Relaxed point defects in Nb3B2 (P4/mbm)

Each is one defect in a periodic cell, named by the atoms that it adds and removes. Nearby atoms may have rearranged, and its site needn't be the most stable one. Unless it was free, the lattice is the bulk crystal's, which may come from another functional.

One interstitial P atom (B32Nb48P), relaxed in r2SCAN with the lattice free:
81
Lattice="6.1921 -6.2452 6.6016 6.1932 -6.2536 -6.6103 6.2443 6.297 -6.6026" pbc="T T T"
B 11.737 -2.508 -9.918
B 9.957 0.613 -9.87
Nb 12.357 0.016 -9.836
Nb 11.279 -4.303 -8.25
Nb 10.339 -1.465 -8.296
B 10.679 0.527 -8.268
Nb 8.214 1.14 -8.269
Nb 13.49 -2.021 -8.247
Nb 12.361 0.012 -6.657
Nb 12.383 -6.246 -6.575
Nb 18.581 -6.229 -6.58
B 9.916 -5.615 -6.581
B 16.144 -5.585 -6.582
B 6.79 -3.825 -6.587
B 13.048 -3.796 -6.583
Nb 9.262 -3.239 -6.551
Nb 15.488 -3.107 -6.594
B 11.738 -2.508 -6.588
P 8.56 -0.743 -6.58
B 10.081 0.813 -6.641
B 6.85 2.483 -6.599
Nb 9.295 3.197 -6.575
Nb 5.081 1.998 -4.958
Nb 10.355 -7.361 -4.921
Nb 16.582 -7.381 -4.945
Nb 8.143 -5.157 -4.928
Nb 14.39 -5.136 -4.922
Nb 5.045 -4.254 -4.941
Nb 11.28 -4.251 -4.922
Nb 7.232 -2.055 -4.918
Nb 13.498 -2 -4.942
Nb 10.429 -1.132 -4.915
Nb 8.193 1.156 -4.932
Nb 7.303 4.256 -4.939
B 11.681 -8.73 -3.292
B 14.773 -6.967 -3.333
B 8.576 -6.925 -3.284
Nb 12.362 -6.255 -3.282
B 9.907 -5.597 -3.282
B 6.824 -3.78 -3.29
B 13.052 -3.775 -3.281
Nb 9.278 -3.128 -3.282
Nb 15.497 -3.068 -3.3
B 11.737 -2.459 -3.29
B 5.508 -2.395 -3.342
B 8.641 -0.645 -3.279
Nb 6.186 0.007 -3.303
Nb 12.396 0.023 -3.299
B 3.722 0.635 -3.301
B 9.958 0.675 -3.293
B 6.855 2.457 -3.303
Nb 9.297 3.154 -3.281
Nb 13.415 -8.344 -1.675
Nb 11.228 -10.528 -1.641
Nb 10.349 -7.379 -1.643
Nb 8.152 -5.131 -1.638
Nb 11.273 -4.232 -1.642
Nb 5.181 -3.9 -1.618
Nb 7.318 -1.954 -1.635
Nb 13.499 -1.988 -1.639
Nb 4.159 -1.07 -1.634
Nb 10.4 -1.098 -1.634
Nb 1.949 1.073 -1.638
Nb 8.195 1.119 -1.634
B 11.675 -8.738 0.003
B 8.574 -6.928 0.003
Nb 12.321 -6.24 -0.004
B 9.902 -5.597 0.001
B 6.839 -3.765 0.032
Nb 9.274 -3.124 0.009
B 11.731 -2.454 0.01
B 2.401 -0.677 0.022
B 8.639 -0.644 0.022
B 5.525 -2.376 0.086
Nb 10.349 -7.369 1.646
Nb 8.146 -5.155 1.65
Nb 5.062 -4.228 1.668
Nb 7.278 -2.005 1.676
B 8.597 -6.93 3.309
B 6.798 -3.814 3.306
Nb 9.248 -3.209 3.266
